Relaxed point defects in Mg5SeS4 (I4/mmm)

Each is one defect in a periodic cell, named by the atoms that it adds and removes. Nearby atoms may have rearranged, and its site needn't be the most stable one. Unless it was free, the lattice is the bulk crystal's, which may come from another functional.

Br in place of one S atom (BrMg90S71Se18, charge +1), relaxed in r2SCAN:
180
Lattice="-11.1657 -11.1657 0 -1.861 -9.3048 13.1379 -14.8876 7.4438 0" pbc="T T T"
Se -13.016 -9.315 0.016
Se -9.317 -9.316 0.015
Se -20.476 -5.584 0.001
Se -13.03 -5.587 0.006
Se -9.303 -5.588 0.004
Mg -11.167 -3.724 -0.001
Mg -7.44 -3.725 0.003
Se -20.476 -1.859 -0.001
Se -13.026 -1.861 0
Se -9.301 -1.864 0.009
Se -5.577 -1.863 0.005
Se -1.849 -1.849 0.016
Mg -11.165 -0.001 0.003
Se -16.749 1.866 0
Se -13.025 1.865 0.003
Se -5.577 1.863 0.005
Se -13.037 5.594 0.015
S -14.864 -11.163 2.679
Br -11.165 -11.166 2.679
Mg -16.767 -9.304 2.723
Mg -13.165 -9.164 2.728
Mg -9.169 -9.169 2.726
S -22.297 -7.48 2.673
S -11.165 -7.468 2.677
S -18.609 -7.443 2.675
S -14.921 -7.408 2.677
S -7.414 -7.411 2.676
Mg -24.054 -5.724 2.727
Mg -20.452 -5.584 2.719
Mg -16.769 -5.561 2.719
Mg -13.027 -5.559 2.722
Mg -9.313 -5.559 2.724
Mg -5.583 -5.582 2.722
S -3.751 -3.755 2.676
S -22.355 -3.724 2.676
S -18.616 -3.72 2.672
S -14.892 -3.715 2.672
S -11.169 -3.725 2.677
S -7.446 -3.72 2.678
Mg -1.996 -1.997 2.728
Mg -20.452 -1.863 2.717
Mg -16.746 -1.857 2.709
Mg -13.026 -1.861 2.718
Mg -9.306 -1.865 2.727
Mg -5.601 -1.859 2.723
S -18.608 -0.001 2.673
S -14.884 0.003 2.673
S -11.161 -0.007 2.679
S -7.437 -0.002 2.679
Mg -16.74 1.837 2.719
Mg -13.025 1.837 2.719
Mg -9.284 1.839 2.722
S -14.888 3.746 2.676
S -13.012 -13.015 5.273
Mg -18.606 -11.169 5.271
Mg -14.89 -11.166 5.27
S -20.463 -9.311 5.286
S -16.741 -9.304 5.28
S -13.016 -9.316 5.273
S -9.318 -9.316 5.271
Mg -22.317 -7.459 5.275
Mg -26.051 -7.449 5.265
Mg -18.609 -7.444 5.262
Mg -14.902 -7.429 5.28
Mg -11.168 -7.439 5.267
Mg -7.434 -7.434 5.282
S -24.203 -5.572 5.272
S -20.479 -5.585 5.276
S -16.756 -5.577 5.283
S -13.029 -5.588 5.278
S -9.304 -5.591 5.282
S -5.584 -5.581 5.286
Mg -22.329 -3.722 5.266
Mg -18.615 -3.721 5.26
Mg -14.889 -3.721 5.255
Mg -11.166 -3.721 5.267
Mg -7.444 -3.722 5.265
Mg -3.732 -3.73 5.282
S -20.477 -1.86 5.275
S -16.753 -1.857 5.267
S -13.027 -1.861 5.278
S -9.3 -1.865 5.284
S -5.576 -1.862 5.281
Mg -18.613 0.004 5.256
Mg -14.885 0.002 5.258
Mg -11.161 -0.005 5.265
S -16.75 1.869 5.277
S -13.021 1.865 5.275
Mg -11.166 -11.166 5.435
S -3.724 -7.441 7.839
S -18.615 -3.72 7.841
S -14.886 -3.725 7.839
Mg -16.748 -1.861 7.825
S -14.887 0.004 7.839
S -14.884 -14.888 7.857
S -11.167 -14.882 7.852
Mg -16.748 -13.026 7.875
Mg -13.038 -13.035 7.889
Mg -9.293 -13.038 7.888
S -22.334 -11.164 7.852
S -18.604 -11.168 7.853
S -14.882 -11.164 7.856
S -11.165 -11.166 7.904
S -7.447 -11.167 7.854
Mg -24.193 -9.306 7.863
Mg -20.464 -9.31 7.874
Mg -16.75 -9.305 7.873
Mg -13.038 -9.293 7.89
Mg -9.293 -9.296 7.887
Mg -5.583 -9.304 7.869
S -11.165 -7.451 7.852
S -22.33 -7.445 7.851
S -18.609 -7.442 7.85
S -14.889 -7.441 7.855
S -7.445 -7.445 7.857
Mg -20.469 -5.583 7.864
Mg -16.753 -5.578 7.871
Mg -13.024 -5.583 7.866
Mg -9.307 -5.58 7.876
Mg -5.585 -5.581 7.871
Mg -1.859 -5.585 7.87
S -11.168 -3.723 7.852
S -7.443 -3.723 7.851
Mg -13.027 -1.861 7.867
Mg -9.306 -1.86 7.872
Mg -18.615 -14.882 10.412
Mg -14.887 -14.884 10.42
Mg -11.167 -14.884 10.415
Mg -26.037 -11.151 10.393
Mg -22.328 -11.167 10.411
Mg -18.609 -11.166 10.413
Mg -14.887 -11.166 10.418
Mg -11.166 -11.166 10.45
Mg -7.447 -11.165 10.416
Mg -22.33 -7.445 10.415
Mg -18.607 -7.448 10.41
Mg -14.889 -7.446 10.418
Mg -11.161 -7.448 10.415
Mg -7.447 -7.443 10.42
Mg -3.739 -7.427 10.394
Mg -18.625 -3.737 10.395
Mg -14.87 -3.739 10.393
Mg -11.162 -3.721 10.412
S -16.749 -1.861 10.393
S -13.026 -16.757 10.461
S -20.475 -13.025 10.457
S -16.748 -13.027 10.46
S -13.027 -13.031 10.471
S -9.302 -13.03 10.471
S -24.194 -9.306 10.453
S -20.471 -9.304 10.46
S -16.747 -9.302 10.459
S -13.028 -9.302 10.471
S -9.299 -9.305 10.469
S -5.576 -9.304 10.461
S -20.469 -5.581 10.454
S -16.748 -5.574 10.461
S -13.026 -5.584 10.456
S -9.305 -5.584 10.461
S -5.583 -5.582 10.459
S -13.035 -1.862 10.459
Mg -16.749 -1.861 12.866
Mg -16.754 -16.743 13.11
Mg -13.027 -16.746 13.131
Se -18.615 -14.883 13.133
Mg -24.19 -13.026 13.128
Mg -20.474 -13.024 13.123
Mg -16.751 -13.024 13.133
Se -18.612 -11.163 13.132
Mg -24.19 -9.303 13.101
Mg -20.471 -9.304 13.133
Mg -16.748 -9.304 13.128
Mg -9.299 -9.306 13.133
Mg -5.585 -9.305 13.132
Se -22.33 -7.445 13.134
Se -11.16 -7.448 13.135
Mg -20.472 -5.585 13.101
Mg -16.748 -5.585 13.13
Mg -13.021 -5.588 13.106
Mg -9.305 -5.583 13.135

Br in place of one S atom (BrMg45S35Se9, charge +1), relaxed in HSE06:
90
Lattice="11.1657 0 0 0 11.1657 0 5.5829 5.5829 13.1379" pbc="T T T"
Se 1.85 1.85 0.019
Se 9.315 1.849 0.019
Se 5.583 1.863 0.013
Se 1.863 5.582 0.013
Se 5.583 5.582 0.003
Se 9.302 5.583 0.013
Se 1.85 9.316 0.019
Se 5.583 9.302 0.013
Se 9.315 9.316 0.019
Mg 5.583 1.847 2.727
Mg 1.998 1.996 2.731
Mg 9.169 1.996 2.73
S 11.167 3.703 2.678
S 3.753 3.751 2.676
S 7.413 3.751 2.675
Mg 1.85 5.582 2.727
Mg 5.583 5.583 2.727
Mg 9.317 5.582 2.727
S 3.752 7.413 2.676
S 7.414 7.413 2.676
S 11.166 7.462 2.679
Mg 1.996 9.168 2.73
Mg 9.17 9.166 2.73
Mg 5.583 9.315 2.727
S 3.704 11.165 2.678
S 7.464 11.165 2.678
Br 11.166 11.165 2.682
Mg 3.727 3.727 5.275
Mg 7.438 3.728 5.275
Mg 11.166 3.725 5.27
S 5.583 5.582 5.29
S 9.303 5.583 5.281
S 13.027 5.583 5.28
Mg 3.727 7.438 5.275
Mg 7.438 7.437 5.275
Mg 11.165 7.44 5.269
S 5.582 9.304 5.281
S 9.316 9.318 5.274
S 13.014 9.318 5.274
Mg 3.726 11.165 5.27
Mg 7.44 11.165 5.27
S 5.583 13.029 5.28
S 9.317 13.013 5.274
S 13.012 13.014 5.274
Mg 11.165 11.165 5.437
S 3.718 3.718 7.841
S 7.446 3.717 7.841
Mg 5.582 5.583 7.846
S 3.718 7.447 7.841
S 7.446 7.447 7.84
S 11.165 3.717 7.852
Mg 9.307 5.583 7.877
Mg 13.023 5.582 7.877
S 11.165 7.447 7.852
Mg 5.583 9.308 7.877
Mg 9.295 9.295 7.886
Mg 13.035 9.295 7.886
S 3.717 11.166 7.852
S 7.448 11.166 7.852
S 11.165 11.165 7.904
Mg 5.582 13.023 7.876
Mg 9.295 13.036 7.886
Mg 13.036 13.036 7.887
S 5.581 5.584 10.406
Mg 11.165 7.439 10.414
Mg 7.459 7.46 10.398
Mg 14.871 7.46 10.399
Mg 7.439 11.165 10.414
Mg 11.165 11.166 10.443
Mg 14.89 11.165 10.414
Mg 7.458 14.872 10.398
Mg 11.165 14.892 10.414
Mg 14.871 14.873 10.399
S 9.297 5.583 10.467
S 13.032 5.583 10.467
S 5.582 9.299 10.468
S 9.301 9.303 10.471
S 13.028 9.302 10.47
S 5.581 13.033 10.467
S 9.301 13.03 10.471
S 13.029 13.03 10.471
Mg 5.582 5.583 12.875
Mg 9.308 5.583 13.126
Mg 13.023 5.582 13.127
Mg 5.582 9.308 13.128
Mg 9.305 9.305 13.106
Mg 13.026 9.305 13.107
Mg 5.582 13.023 13.122
Mg 9.305 13.026 13.107
Mg 13.026 13.026 13.107
